Relaxed structures from a DFT study of XeF2 adsorbed on Ge(100)-(2×1), with one H on each dimer atom

They can include metastable forms and reference structures, such as a clean host or a free molecule. Learned potentials proposed many of the starting structures, and made any amorphous part.

A slab (F2Ge56H24Xe), relaxed in r2SCAN+rVV10 with the first 32 atoms held:
83
Lattice="11.3135 0 0 0 11.3135 0 0 0 32" pbc="T T F"
H 3.677 0.849 5.007
H 9.331 0.846 5
H 4.808 1.98 5.007
H 10.467 1.982 5
H 0.846 3.674 5
H 6.505 3.677 5.007
H 1.982 4.811 5
H 7.637 4.808 5.007
H 3.674 6.503 5
H 9.334 6.505 5.007
H 4.811 7.639 5
H 10.465 7.637 5.007
H 0.849 9.334 5.007
H 6.503 9.331 5
H 1.98 10.465 5.007
H 7.639 10.467 5
Ge 2.828 0 5.937
Ge 8.485 0 5.937
Ge 0 2.828 5.937
Ge 5.657 2.828 5.937
Ge 2.828 5.657 5.937
Ge 8.485 5.657 5.937
Ge 0 8.485 5.937
Ge 5.657 8.485 5.937
Ge 1.414 1.414 7.352
Ge 7.071 1.414 7.352
Ge 4.243 4.243 7.352
Ge 9.899 4.243 7.352
Ge 1.414 7.071 7.352
Ge 7.071 7.071 7.352
Ge 4.243 9.899 7.352
Ge 9.899 9.899 7.352
Ge 11.289 0.02 8.757
Ge 2.808 2.849 8.757
Ge 8.506 2.804 8.757
Ge 0.021 5.636 8.757
Ge 5.637 5.682 8.757
Ge 2.854 8.465 8.757
Ge 8.461 8.508 8.761
Ge 5.679 11.289 8.76
Ge 4.243 1.413 10.084
Ge 7.07 4.243 10.081
Ge 9.898 7.071 10.085
Ge 1.415 9.899 10.081
Ge 1.415 4.243 10.248
Ge 9.885 1.4 10.252
Ge 4.26 7.088 10.254
Ge 7.069 9.897 10.262
Ge 2.824 0.001 11.446
Ge 5.66 2.827 11.442
Ge 8.486 5.652 11.446
Ge -0.001 8.488 11.443
Ge 11.303 2.818 11.688
Ge 2.842 5.67 11.686
Ge 5.666 8.495 11.746
Ge 8.474 11.302 11.733
Ge 1.477 1.337 12.983
Ge 6.975 1.495 13.016
Ge 4.322 4.178 12.977
Ge 9.823 4.305 12.983
Ge 7.176 6.983 13.027
Ge 1.349 7.151 12.977
Ge 9.98 9.803 13.016
Ge 4.155 10.004 13.027
Ge 3.312 2.348 14.228
Ge 10.833 6.141 14.228
Ge 5.074 0.599 14.27
Ge 7.963 3.352 14.258
Ge 6.191 5.108 14.255
Ge 9.084 7.902 14.27
Ge 2.279 9.02 14.255
Ge 0.523 10.791 14.258
F 6.881 9.71 15.046
H 2.929 2.736 15.666
H 8.341 2.985 15.704
H 5.8 5.46 15.704
H 11.221 5.758 15.666
H 2.632 8.629 15.704
H 0.156 11.169 15.704
H 5.366 0.345 15.757
H 8.83 8.195 15.757
Xe 5.832 8.661 16.425
F 4.796 7.624 17.771

A slab (F2Ge56H24Xe), relaxed in r2SCAN+rVV10 with the first 32 atoms held:
83
Lattice="11.3135 0 0 0 11.3135 0 0 0 32" pbc="T T F"
H 3.677 0.849 5.007
H 9.331 0.846 5
H 4.808 1.98 5.007
H 10.467 1.982 5
H 0.846 3.674 5
H 6.505 3.677 5.007
H 1.982 4.811 5
H 7.637 4.808 5.007
H 3.674 6.503 5
H 9.334 6.505 5.007
H 4.811 7.639 5
H 10.465 7.637 5.007
H 0.849 9.334 5.007
H 6.503 9.331 5
H 1.98 10.465 5.007
H 7.639 10.467 5
Ge 2.828 0 5.937
Ge 8.485 0 5.937
Ge 0 2.828 5.937
Ge 5.657 2.828 5.937
Ge 2.828 5.657 5.937
Ge 8.485 5.657 5.937
Ge 0 8.485 5.937
Ge 5.657 8.485 5.937
Ge 1.414 1.414 7.352
Ge 7.071 1.414 7.352
Ge 4.243 4.243 7.352
Ge 9.899 4.243 7.352
Ge 1.414 7.071 7.352
Ge 7.071 7.071 7.352
Ge 4.243 9.899 7.352
Ge 9.899 9.899 7.352
Ge 11.291 0.022 8.758
Ge 8.508 2.806 8.758
Ge 2.806 2.851 8.758
Ge 0.023 5.634 8.758
Ge 5.634 5.679 8.758
Ge 2.851 8.463 8.758
Ge 8.463 8.508 8.758
Ge 5.679 11.291 8.758
Ge 4.242 1.413 10.083
Ge 7.071 4.242 10.082
Ge 9.899 7.071 10.082
Ge 1.415 9.9 10.083
Ge 9.9 1.414 10.254
Ge 1.414 4.242 10.254
Ge 4.242 7.071 10.255
Ge 7.07 9.899 10.254
Ge 2.828 0 11.446
Ge 5.656 2.828 11.443
Ge 8.485 5.657 11.442
Ge 0 8.485 11.443
Ge 8.485 0 11.714
Ge 0.001 2.828 11.714
Ge 2.828 5.657 11.714
Ge 5.656 8.486 11.715
Ge 1.497 1.331 13.005
Ge 6.986 1.496 13.001
Ge 4.325 4.157 13.001
Ge 9.816 4.327 12.999
Ge 7.154 6.987 12.999
Ge 1.332 7.156 13.002
Ge 9.984 9.817 13.001
Ge 4.159 9.983 13.005
Ge 5.126 0.532 14.265
Ge 3.36 2.297 14.265
Ge 7.955 3.357 14.259
Ge 6.187 5.125 14.26
Ge 10.783 6.188 14.26
Ge 9.015 7.956 14.26
Ge 2.296 9.017 14.264
Ge 0.531 10.782 14.264
H 5.506 0.155 15.706
H 2.983 2.677 15.706
H 8.343 2.968 15.695
H 5.799 5.512 15.697
H 11.171 5.802 15.698
H 8.627 8.345 15.696
H 2.674 8.637 15.706
H 0.151 11.159 15.706
F 7.093 4.214 17.84
Xe 8.476 5.652 17.82
F 9.861 7.091 17.84

A slab (F2Ge56H24Xe), relaxed in r2SCAN+rVV10 with the first 32 atoms held:
83
Lattice="11.3135 0 0 0 11.3135 0 0 0 32" pbc="T T F"
H 3.677 0.849 5.007
H 9.331 0.846 5
H 4.808 1.98 5.007
H 10.467 1.982 5
H 0.846 3.674 5
H 6.505 3.677 5.007
H 1.982 4.811 5
H 7.637 4.808 5.007
H 3.674 6.503 5
H 9.334 6.505 5.007
H 4.811 7.639 5
H 10.465 7.637 5.007
H 0.849 9.334 5.007
H 6.503 9.331 5
H 1.98 10.465 5.007
H 7.639 10.467 5
Ge 2.828 0 5.937
Ge 8.485 0 5.937
Ge 0 2.828 5.937
Ge 5.657 2.828 5.937
Ge 2.828 5.657 5.937
Ge 8.485 5.657 5.937
Ge 0 8.485 5.937
Ge 5.657 8.485 5.937
Ge 1.414 1.414 7.352
Ge 7.071 1.414 7.352
Ge 4.243 4.243 7.352
Ge 9.899 4.243 7.352
Ge 1.414 7.071 7.352
Ge 7.071 7.071 7.352
Ge 4.243 9.899 7.352
Ge 9.899 9.899 7.352
Ge 11.287 0.027 8.761
Ge 2.831 2.84 8.757
Ge 8.512 2.802 8.763
Ge 0.001 5.641 8.753
Ge 5.632 5.683 8.762
Ge 2.848 8.466 8.754
Ge 8.473 8.482 8.758
Ge 5.673 11.31 8.755
Ge 4.278 1.439 10.131
Ge 7.073 4.243 10.086
Ge 9.874 7.036 10.132
Ge 1.414 9.902 10.078
Ge 1.408 4.237 10.194
Ge 7.075 9.9 10.197
Ge 9.899 1.415 10.269
Ge 4.236 7.078 10.253
Ge 2.831 0.008 11.441
Ge 11.307 8.484 11.437
Ge 5.703 2.874 11.522
Ge 8.442 5.61 11.527
Ge 0.029 2.856 11.689
Ge 2.771 5.657 11.659
Ge 5.658 8.533 11.669
Ge 8.457 11.284 11.684
Ge 1.495 1.333 12.991
Ge 6.997 1.446 13.038
Ge 4.229 4.181 12.973
Ge 9.868 4.318 13.047
Ge 7.135 7.073 12.99
Ge 1.318 7.154 12.99
Ge 9.981 9.818 12.984
Ge 4.161 9.994 12.993
Ge 2.306 9.007 14.242
Ge 0.537 10.773 14.245
Ge 5.107 0.531 14.289
Ge 3.343 2.299 14.27
Ge 8.791 2.518 14.3
Ge 5.689 5.609 14.284
Ge 10.785 6.211 14.295
Ge 9.018 7.979 14.274
H 9.891 1.425 14.358
F 6.808 4.423 14.974
H 5.039 6.262 15.518
H 5.468 0.145 15.73
H 2.962 2.69 15.706
H 11.184 5.852 15.733
H 8.635 8.388 15.703
H 2.692 8.618 15.679
H 0.171 11.135 15.692
F 8.535 2.762 16.009
Xe 8.189 5.733 17.856
